Relaxed structures from a DFT study of the reaction AlMe3 → AlMe2* + Me* (dissociative adsorption) on bare Ru(0001)

They can include metastable forms and reference structures, such as a clean host or a free molecule. Learned potentials proposed many of the starting structures, and made any amorphous part.

A slab (Ru64), relaxed in r2SCAN+rVV10 with the first 32 atoms held:
64
Lattice="10.788 0 0 -5.394 9.3427 0 0 0 25" pbc="T T F"
Ru 0 1.557 6
Ru 2.697 1.557 6
Ru 5.394 1.557 6
Ru 8.091 1.557 6
Ru -1.348 3.893 6
Ru 1.349 3.893 6
Ru 4.046 3.893 6
Ru 6.743 3.893 6
Ru -2.697 6.229 6
Ru 0 6.229 6
Ru 2.697 6.229 6
Ru 5.394 6.229 6
Ru -4.045 8.564 6
Ru -1.348 8.564 6
Ru 1.349 8.564 6
Ru 4.046 8.564 6
Ru 1.349 0.779 8.126
Ru 4.045 0.779 8.126
Ru 6.743 0.779 8.126
Ru 9.44 0.779 8.126
Ru 0 3.114 8.126
Ru 2.697 3.114 8.126
Ru 5.394 3.114 8.126
Ru 8.091 3.114 8.126
Ru -1.348 5.45 8.126
Ru 1.349 5.45 8.126
Ru 4.046 5.45 8.126
Ru 6.743 5.45 8.126
Ru -2.697 7.786 8.126
Ru 0 7.786 8.126
Ru 2.697 7.786 8.126
Ru 5.394 7.786 8.126
Ru -0.002 1.559 10.254
Ru 2.695 1.558 10.254
Ru 5.392 1.559 10.254
Ru 8.089 1.559 10.254
Ru -1.351 3.894 10.254
Ru 1.346 3.894 10.254
Ru 4.043 3.894 10.254
Ru 6.74 3.894 10.254
Ru -2.699 6.23 10.254
Ru -0.002 6.229 10.254
Ru 2.695 6.23 10.254
Ru 5.391 6.23 10.254
Ru -4.048 8.565 10.254
Ru -1.351 8.566 10.254
Ru 1.346 8.565 10.254
Ru 4.043 8.566 10.254
Ru 1.346 0.782 12.304
Ru 4.042 0.779 12.303
Ru 6.739 0.781 12.304
Ru 9.435 0.781 12.304
Ru -0.003 3.116 12.304
Ru 2.692 3.116 12.304
Ru 5.392 3.116 12.304
Ru 8.087 3.115 12.304
Ru -1.351 5.452 12.304
Ru 1.345 5.451 12.304
Ru 4.043 5.453 12.304
Ru 6.738 5.453 12.304
Ru -2.7 7.788 12.304
Ru -0.004 7.788 12.303
Ru 2.694 7.788 12.304
Ru 5.391 7.786 12.304

A slab (AlC3H9Ru64), relaxed in r2SCAN+rVV10 with the first 32 atoms held:
77
Lattice="10.788 0 0 -5.394 9.3427 0 0 0 25" pbc="T T F"
Ru 0 1.557 6
Ru 2.697 1.557 6
Ru 5.394 1.557 6
Ru 8.091 1.557 6
Ru -1.348 3.893 6
Ru 1.349 3.893 6
Ru 4.046 3.893 6
Ru 6.743 3.893 6
Ru -2.697 6.229 6
Ru 0 6.229 6
Ru 2.697 6.229 6
Ru 5.394 6.229 6
Ru -4.045 8.564 6
Ru -1.348 8.564 6
Ru 1.349 8.564 6
Ru 4.046 8.564 6
Ru 1.349 0.779 8.126
Ru 4.045 0.779 8.126
Ru 6.743 0.779 8.126
Ru 9.44 0.779 8.126
Ru 0 3.114 8.126
Ru 2.697 3.114 8.126
Ru 5.394 3.114 8.126
Ru 8.091 3.114 8.126
Ru -1.348 5.45 8.126
Ru 1.349 5.45 8.126
Ru 4.046 5.45 8.126
Ru 6.743 5.45 8.126
Ru -2.697 7.786 8.126
Ru 0 7.786 8.126
Ru 2.697 7.786 8.126
Ru 5.394 7.786 8.126
Ru 5.392 1.557 10.238
Ru -1.345 3.894 10.249
Ru 1.341 3.895 10.249
Ru 4.043 3.894 10.239
Ru 6.742 3.894 10.239
Ru -2.696 6.235 10.25
Ru 2.691 6.234 10.249
Ru 1.349 8.56 10.249
Ru -0.003 1.56 10.254
Ru 2.698 1.56 10.259
Ru 8.084 1.561 10.259
Ru -0.002 6.23 10.307
Ru 5.392 6.225 10.259
Ru -4.045 8.564 10.254
Ru -1.353 8.56 10.25
Ru 4.041 8.565 10.254
Ru 1.353 0.786 12.298
Ru 4.018 0.804 12.285
Ru 6.763 0.803 12.286
Ru 9.429 0.784 12.298
Ru -0.002 3.072 12.294
Ru 2.701 3.083 12.286
Ru 5.391 3.116 12.297
Ru 8.079 3.085 12.285
Ru 4.074 5.462 12.285
Ru 6.707 5.461 12.286
Ru -2.738 7.809 12.295
Ru 2.732 7.809 12.294
Ru 5.39 7.779 12.298
Ru -1.425 5.409 12.379
Ru 1.417 5.409 12.378
Ru -0.003 7.873 12.378
H -2.519 4.767 14.299
H 2.516 4.777 14.295
Al -0.004 6.23 14.284
H -0.005 9.134 14.293
C -1.691 5.262 14.841
C 1.677 5.252 14.839
C 0.002 8.173 14.843
H 1.274 4.44 15.453
H -1.284 4.465 15.472
H -2.194 6.018 15.452
H 2.17 6.002 15.466
H -0.894 8.229 15.469
H 0.906 8.234 15.457

A slab (AlC3H9Ru64), relaxed in r2SCAN+rVV10 with the first 32 atoms held:
77
Lattice="10.788 0 0 -5.394 9.3427 0 0 0 25" pbc="T T F"
Ru 0 1.557 6
Ru 2.697 1.557 6
Ru 5.394 1.557 6
Ru 8.091 1.557 6
Ru -1.348 3.893 6
Ru 1.349 3.893 6
Ru 4.046 3.893 6
Ru 6.743 3.893 6
Ru -2.697 6.229 6
Ru 0 6.229 6
Ru 2.697 6.229 6
Ru 5.394 6.229 6
Ru -4.045 8.564 6
Ru -1.348 8.564 6
Ru 1.349 8.564 6
Ru 4.046 8.564 6
Ru 1.349 0.779 8.126
Ru 4.045 0.779 8.126
Ru 6.743 0.779 8.126
Ru 9.44 0.779 8.126
Ru 0 3.114 8.126
Ru 2.697 3.114 8.126
Ru 5.394 3.114 8.126
Ru 8.091 3.114 8.126
Ru -1.348 5.45 8.126
Ru 1.349 5.45 8.126
Ru 4.046 5.45 8.126
Ru 6.743 5.45 8.126
Ru -2.697 7.786 8.126
Ru 0 7.786 8.126
Ru 2.697 7.786 8.126
Ru 5.394 7.786 8.126
Ru 5.394 1.56 10.247
Ru -1.346 3.9 10.238
Ru 4.045 3.892 10.247
Ru 6.735 3.888 10.246
Ru -1.361 8.562 10.226
Ru 1.352 8.564 10.234
Ru -0.004 1.553 10.258
Ru 2.696 1.561 10.26
Ru 8.087 1.554 10.255
Ru 1.339 3.899 10.252
Ru -2.69 6.236 10.253
Ru -0.002 6.24 10.259
Ru 2.692 6.23 10.256
Ru 5.387 6.228 10.267
Ru -4.051 8.565 10.253
Ru 4.049 8.57 10.26
Ru 1.351 0.777 12.301
Ru 4.053 0.768 12.302
Ru 6.726 0.755 12.299
Ru 9.436 0.769 12.301
Ru 0.022 3.067 12.289
Ru 2.695 3.081 12.29
Ru 5.368 3.112 12.298
Ru 8.103 3.124 12.324
Ru 4.067 5.463 12.292
Ru 6.704 5.473 12.285
Ru -2.703 7.799 12.303
Ru 2.698 7.808 12.299
Ru 5.389 7.786 12.304
Ru -0.003 7.869 12.299
Ru -1.417 5.39 12.393
Ru 1.38 5.423 12.391
H 8.126 3.39 14.195
C -2.06 4.385 14.213
Al 0.019 6.412 14.307
H 2.692 4.561 14.424
C 1.754 5.102 14.615
H -2.743 5.024 14.784
H -1.24 4.083 14.876
H 1.136 4.4 15.186
H 2.068 5.916 15.284
C -0.517 6.76 16.151
H -1.528 7.172 16.18
H 0.148 7.498 16.609
H -0.495 5.864 16.778

A slab (AlC3H9Ru64), relaxed in r2SCAN+rVV10 with the first 32 atoms held:
77
Lattice="10.788 0 0 -5.394 9.3427 0 0 0 25" pbc="T T F"
Ru 0 1.557 6
Ru 2.697 1.557 6
Ru 5.394 1.557 6
Ru 8.091 1.557 6
Ru -1.348 3.893 6
Ru 1.349 3.893 6
Ru 4.046 3.893 6
Ru 6.743 3.893 6
Ru -2.697 6.229 6
Ru 0 6.229 6
Ru 2.697 6.229 6
Ru 5.394 6.229 6
Ru -4.045 8.564 6
Ru -1.348 8.564 6
Ru 1.349 8.564 6
Ru 4.046 8.564 6
Ru 1.349 0.779 8.126
Ru 4.045 0.779 8.126
Ru 6.743 0.779 8.126
Ru 9.44 0.779 8.126
Ru 0 3.114 8.126
Ru 2.697 3.114 8.126
Ru 5.394 3.114 8.126
Ru 8.091 3.114 8.126
Ru -1.348 5.45 8.126
Ru 1.349 5.45 8.126
Ru 4.046 5.45 8.126
Ru 6.743 5.45 8.126
Ru -2.697 7.786 8.126
Ru 0 7.786 8.126
Ru 2.697 7.786 8.126
Ru 5.394 7.786 8.126
Ru 2.699 1.547 10.219
Ru 1.343 3.896 10.227
Ru 4.041 3.9 10.249
Ru 6.738 3.897 10.247
Ru -0.002 6.224 10.243
Ru 5.388 6.232 10.248
Ru -1.359 8.568 10.249
Ru 1.349 8.576 10.248
Ru -0.005 1.562 10.256
Ru 5.394 1.56 10.258
Ru 8.09 1.558 10.252
Ru -1.345 3.898 10.255
Ru -2.695 6.231 10.262
Ru 2.695 6.223 10.265
Ru -4.049 8.561 10.261
Ru 4.048 8.572 10.256
Ru 1.35 0.789 12.297
Ru 4.036 0.803 12.295
Ru 6.742 0.83 12.296
Ru 9.449 0.804 12.302
Ru 0.003 3.126 12.307
Ru 2.681 3.071 12.278
Ru 5.398 3.095 12.303
Ru 8.085 3.121 12.302
Ru -1.373 5.421 12.304
Ru 6.775 5.458 12.29
Ru -2.713 7.793 12.297
Ru -0.01 7.783 12.31
Ru 2.685 7.807 12.315
Ru 5.415 7.815 12.295
Ru 1.326 5.517 12.389
Ru 4.097 5.466 12.407
C 1.256 6.994 14.033
H 0.361 7.684 14.232
Al 2.861 4.347 14.349
H 2.149 7.636 14.304
H 5.423 6.249 14.444
C 4.506 5.694 14.674
H 1.161 6.298 14.878
H 4.865 4.878 15.321
H 3.9 6.373 15.285
H 1.2 3.671 16.16
C 2.221 4.058 16.171
H 2.844 3.309 16.671
H 2.243 4.96 16.788

A slab (AlC3H9Ru64), relaxed in r2SCAN+rVV10 with the first 32 atoms held:
77
Lattice="10.788 0 0 -5.394 9.3427 0 0 0 25" pbc="T T F"
Ru 0 1.557 6
Ru 2.697 1.557 6
Ru 5.394 1.557 6
Ru 8.091 1.557 6
Ru -1.348 3.893 6
Ru 1.348 3.893 6
Ru 4.045 3.893 6
Ru 6.743 3.893 6
Ru -2.697 6.228 6
Ru 0 6.228 6
Ru 2.697 6.228 6
Ru 5.394 6.228 6
Ru -4.045 8.564 6
Ru -1.348 8.564 6
Ru 1.348 8.564 6
Ru 4.045 8.564 6
Ru 1.348 0.779 8.126
Ru 4.045 0.779 8.126
Ru 6.743 0.779 8.126
Ru 9.44 0.779 8.126
Ru 0 3.114 8.126
Ru 2.697 3.114 8.126
Ru 5.394 3.114 8.126
Ru 8.091 3.114 8.126
Ru -1.348 5.45 8.126
Ru 1.348 5.45 8.126
Ru 4.045 5.45 8.126
Ru 6.743 5.45 8.126
Ru -2.697 7.786 8.126
Ru 0 7.786 8.126
Ru 2.697 7.786 8.126
Ru 5.394 7.786 8.126
Ru 5.393 1.558 10.239
Ru -1.345 3.897 10.249
Ru 1.339 3.894 10.247
Ru 4.043 3.895 10.24
Ru 6.741 3.895 10.239
Ru -1.354 8.559 10.248
Ru -0.003 1.559 10.255
Ru 2.697 1.56 10.257
Ru 8.084 1.56 10.26
Ru -2.693 6.234 10.25
Ru 0 6.231 10.296
Ru 2.692 6.234 10.253
Ru 5.39 6.225 10.26
Ru -4.046 8.565 10.254
Ru 1.35 8.562 10.253
Ru 4.04 8.565 10.256
Ru 1.354 0.787 12.299
Ru 4.019 0.804 12.284
Ru 6.761 0.802 12.29
Ru 9.427 0.784 12.298
Ru -0.003 3.069 12.291
Ru 2.701 3.084 12.284
Ru 5.389 3.115 12.299
Ru 8.08 3.089 12.286
Ru 4.072 5.461 12.289
Ru 6.711 5.46 12.287
Ru -2.741 7.811 12.292
Ru 2.728 7.807 12.299
Ru 5.389 7.777 12.298
Ru -1.435 5.403 12.392
Ru 1.422 5.405 12.376
Ru -0.004 7.879 12.376
H 2.411 4.735 14.324
Al -0.024 6.218 14.251
H -0.082 9.053 14.317
C -1.808 5.178 14.682
H -1.883 4.097 14.806
H -2.789 5.639 14.803
C 1.566 5.171 14.891
C -0.136 8.112 14.9
H 1.146 4.323 15.44
H -1.084 8.187 15.441
H -1.289 5.487 15.627
H 2.051 5.874 15.576
H 0.711 8.188 15.59

A slab (AlC3H9Ru64), relaxed in r2SCAN+rVV10 with the first 32 atoms held:
77
Lattice="10.788 0 0 -5.394 9.3427 0 0 0 25" pbc="T T F"
Ru 0 1.557 6
Ru 2.697 1.557 6
Ru 5.394 1.557 6
Ru 8.091 1.557 6
Ru -1.348 3.893 6
Ru 1.349 3.893 6
Ru 4.046 3.893 6
Ru 6.743 3.893 6
Ru -2.697 6.229 6
Ru 0 6.229 6
Ru 2.697 6.229 6
Ru 5.394 6.229 6
Ru -4.045 8.564 6
Ru -1.348 8.564 6
Ru 1.349 8.564 6
Ru 4.046 8.564 6
Ru 1.349 0.779 8.126
Ru 4.045 0.779 8.126
Ru 6.743 0.779 8.126
Ru 9.44 0.779 8.126
Ru 0 3.114 8.126
Ru 2.697 3.114 8.126
Ru 5.394 3.114 8.126
Ru 8.091 3.114 8.126
Ru -1.348 5.45 8.126
Ru 1.349 5.45 8.126
Ru 4.046 5.45 8.126
Ru 6.743 5.45 8.126
Ru -2.697 7.786 8.126
Ru 0 7.786 8.126
Ru 2.697 7.786 8.126
Ru 5.394 7.786 8.126
Ru -0.006 1.554 10.245
Ru 8.089 1.554 10.238
Ru -1.353 3.885 10.246
Ru 1.345 3.904 10.227
Ru 6.741 3.906 10.223
Ru 2.699 6.234 10.233
Ru -1.352 8.574 10.245
Ru 2.695 1.555 10.251
Ru 5.391 1.555 10.253
Ru 4.045 3.899 10.251
Ru -2.701 6.22 10.262
Ru -0.001 6.218 10.26
Ru 5.392 6.235 10.257
Ru -4.055 8.569 10.253
Ru 1.353 8.573 10.259
Ru 4.042 8.56 10.267
Ru 1.326 0.804 12.3
Ru 4.042 0.829 12.292
Ru 6.748 0.808 12.298
Ru 9.438 0.794 12.311
Ru 0.063 3.103 12.303
Ru 2.689 3.085 12.289
Ru 5.399 3.112 12.293
Ru 8.016 3.098 12.309
Ru 1.38 5.439 12.335
Ru 6.712 5.428 12.299
Ru 4.047 5.462 12.344
Ru -2.706 7.77 12.322
Ru -0.029 7.793 12.308
Ru 2.702 7.79 12.34
Ru 5.41 7.811 12.298
Ru -1.354 5.519 12.386
C 2.708 6.225 14.018
C -1.351 7.024 14.031
Al -1.363 3.537 14.277
H -2.252 7.653 14.312
H -0.462 7.682 14.291
H 1.814 5.706 14.441
H 2.695 7.264 14.429
H 3.592 5.726 14.474
H -1.332 6.251 14.808
C -1.332 3.754 16.218
H -0.5 4.386 16.542
H -2.261 4.198 16.585
H -1.212 2.783 16.706

A slab (AlC3H9Ru64), relaxed in r2SCAN+rVV10 with the first 32 atoms held:
77
Lattice="10.788 0 0 -5.394 9.3427 0 0 0 25" pbc="T T F"
Ru 0 1.557 6
Ru 2.697 1.557 6
Ru 5.394 1.557 6
Ru 8.091 1.557 6
Ru -1.348 3.893 6
Ru 1.349 3.893 6
Ru 4.046 3.893 6
Ru 6.743 3.893 6
Ru -2.697 6.229 6
Ru 0 6.229 6
Ru 2.697 6.229 6
Ru 5.394 6.229 6
Ru -4.045 8.564 6
Ru -1.348 8.564 6
Ru 1.349 8.564 6
Ru 4.046 8.564 6
Ru 1.349 0.779 8.126
Ru 4.045 0.779 8.126
Ru 6.743 0.779 8.126
Ru 9.44 0.779 8.126
Ru 0 3.114 8.126
Ru 2.697 3.114 8.126
Ru 5.394 3.114 8.126
Ru 8.091 3.114 8.126
Ru -1.348 5.45 8.126
Ru 1.349 5.45 8.126
Ru 4.046 5.45 8.126
Ru 6.743 5.45 8.126
Ru -2.697 7.786 8.126
Ru 0 7.786 8.126
Ru 2.697 7.786 8.126
Ru 5.394 7.786 8.126
Ru 0.007 1.552 10.233
Ru 5.403 1.552 10.241
Ru 8.086 1.557 10.246
Ru -1.351 3.904 10.233
Ru 1.338 3.889 10.237
Ru 1.346 8.579 10.24
Ru 2.688 1.562 10.257
Ru 4.034 3.909 10.25
Ru 6.745 3.901 10.252
Ru -2.703 6.238 10.263
Ru -0.003 6.222 10.256
Ru 2.703 6.215 10.251
Ru 5.393 6.23 10.257
Ru -4.043 8.557 10.263
Ru -1.359 8.561 10.261
Ru 4.051 8.568 10.252
Ru 1.311 0.769 12.307
Ru 4.024 0.79 12.313
Ru 6.787 0.809 12.285
Ru 9.445 0.802 12.295
Ru -0.07 3.078 12.298
Ru 5.39 3.126 12.311
Ru 8.111 3.113 12.294
Ru -1.378 5.427 12.308
Ru 4.077 5.472 12.31
Ru 6.747 5.46 12.301
Ru -2.713 7.777 12.306
Ru -0.004 7.768 12.312
Ru 2.701 7.785 12.311
Ru 5.402 7.788 12.3
Ru 2.781 3.076 12.392
Ru 1.354 5.547 12.392
C 4.031 2.345 14.035
C 1.349 6.993 14.035
H 4.163 1.222 14.233
H 5.068 2.783 14.242
H 0.443 7.669 14.233
H 2.247 7.674 14.238
Al 1.175 3.798 14.252
H 3.492 2.652 14.938
H 1.348 6.377 14.94
C 1.337 3.895 16.197
H 2.272 4.369 16.512
H 1.302 2.897 16.642
H 0.512 4.468 16.629

A slab (AlC3H9Ru64), relaxed in r2SCAN+rVV10 with the first 32 atoms held:
77
Lattice="10.788 0 0 -5.394 9.3427 0 0 0 25" pbc="T T F"
Ru 0 1.557 6
Ru 2.697 1.557 6
Ru 5.394 1.557 6
Ru 8.091 1.557 6
Ru -1.348 3.893 6
Ru 1.349 3.893 6
Ru 4.046 3.893 6
Ru 6.743 3.893 6
Ru -2.697 6.229 6
Ru 0 6.229 6
Ru 2.697 6.229 6
Ru 5.394 6.229 6
Ru -4.045 8.564 6
Ru -1.348 8.564 6
Ru 1.349 8.564 6
Ru 4.046 8.564 6
Ru 1.349 0.779 8.126
Ru 4.045 0.779 8.126
Ru 6.743 0.779 8.126
Ru 9.44 0.779 8.126
Ru 0 3.114 8.126
Ru 2.697 3.114 8.126
Ru 5.394 3.114 8.126
Ru 8.091 3.114 8.126
Ru -1.348 5.45 8.126
Ru 1.349 5.45 8.126
Ru 4.046 5.45 8.126
Ru 6.743 5.45 8.126
Ru -2.697 7.786 8.126
Ru 0 7.786 8.126
Ru 2.697 7.786 8.126
Ru 5.394 7.786 8.126
Ru -1.348 3.896 10.234
Ru 6.736 3.89 10.247
Ru -2.69 6.228 10.248
Ru -0.003 6.233 10.244
Ru -4.056 8.566 10.224
Ru -1.345 8.561 10.242
Ru 1.344 8.564 10.21
Ru -0.005 1.561 10.257
Ru 2.697 1.555 10.25
Ru 5.393 1.563 10.258
Ru 8.084 1.555 10.26
Ru 1.345 3.893 10.255
Ru 4.047 3.893 10.26
Ru 2.697 6.225 10.262
Ru 5.389 6.23 10.254
Ru 4.046 8.563 10.257
Ru 1.348 0.771 12.295
Ru 4.019 0.789 12.304
Ru 6.722 0.774 12.325
Ru 9.48 0.782 12.285
Ru 0.04 3.097 12.291
Ru 2.702 3.113 12.3
Ru 5.371 3.124 12.298
Ru 8.109 3.129 12.321
Ru 1.353 5.415 12.297
Ru 4.041 5.435 12.3
Ru 6.698 5.474 12.29
Ru -2.735 7.816 12.298
Ru 2.7 7.773 12.328
Ru 5.404 7.786 12.296
Ru -1.379 5.391 12.413
Ru 0.045 7.807 12.399
C 1.349 8.551 14.007
H 6.881 0.341 14.203
H 8.283 3.269 14.186
C -2.013 4.326 14.222
H 2.402 8.118 14.207
Al -1.488 7.113 14.296
H -1.131 4.102 14.83
H -2.749 4.842 14.85
H 0.852 8.259 14.939
C -1.375 7.104 16.243
H -0.586 6.436 16.598
H -1.17 8.105 16.63
H -2.316 6.772 16.689

A slab (AlC3H9Ru64), relaxed in r2SCAN+rVV10 with the first 32 atoms held:
77
Lattice="10.788 0 0 -5.394 9.3427 0 0 0 25" pbc="T T F"
Ru 0 1.557 6
Ru 2.697 1.557 6
Ru 5.394 1.557 6
Ru 8.091 1.557 6
Ru -1.348 3.893 6
Ru 1.348 3.893 6
Ru 4.045 3.893 6
Ru 6.743 3.893 6
Ru -2.697 6.228 6
Ru 0 6.228 6
Ru 2.697 6.228 6
Ru 5.394 6.228 6
Ru -4.045 8.564 6
Ru -1.348 8.564 6
Ru 1.348 8.564 6
Ru 4.045 8.564 6
Ru 1.348 0.779 8.126
Ru 4.045 0.779 8.126
Ru 6.743 0.779 8.126
Ru 9.44 0.779 8.126
Ru 0 3.114 8.126
Ru 2.697 3.114 8.126
Ru 5.394 3.114 8.126
Ru 8.091 3.114 8.126
Ru -1.348 5.45 8.126
Ru 1.348 5.45 8.126
Ru 4.045 5.45 8.126
Ru 6.743 5.45 8.126
Ru -2.697 7.786 8.126
Ru 0 7.786 8.126
Ru 2.697 7.786 8.126
Ru 5.394 7.786 8.126
Ru 0.006 1.553 10.233
Ru 5.403 1.551 10.241
Ru 8.086 1.557 10.246
Ru -1.351 3.904 10.233
Ru 1.338 3.89 10.237
Ru 1.345 8.58 10.24
Ru 2.688 1.563 10.257
Ru 4.033 3.91 10.251
Ru 6.745 3.901 10.251
Ru -2.703 6.238 10.263
Ru -0.003 6.223 10.256
Ru 2.703 6.215 10.25
Ru 5.393 6.231 10.257
Ru -4.043 8.557 10.263
Ru -1.359 8.561 10.261
Ru 4.051 8.568 10.252
Ru 1.311 0.768 12.307
Ru 4.026 0.791 12.312
Ru 6.787 0.808 12.285
Ru 9.444 0.803 12.295
Ru -0.07 3.079 12.298
Ru 5.39 3.127 12.311
Ru 8.111 3.113 12.294
Ru -1.379 5.427 12.308
Ru 4.077 5.471 12.309
Ru 6.746 5.462 12.301
Ru -2.713 7.778 12.306
Ru -0.005 7.768 12.313
Ru 2.701 7.785 12.311
Ru 5.402 7.788 12.3
Ru 2.78 3.075 12.393
Ru 1.354 5.547 12.392
C 4.031 2.345 14.037
C 1.348 6.993 14.034
H 4.164 1.223 14.235
H 5.068 2.783 14.242
H 0.442 7.668 14.232
H 2.246 7.674 14.237
Al 1.176 3.796 14.251
H 3.494 2.651 14.94
H 1.347 6.377 14.94
C 1.337 3.895 16.197
H 2.273 4.365 16.512
H 1.297 2.897 16.643
H 0.513 4.471 16.627
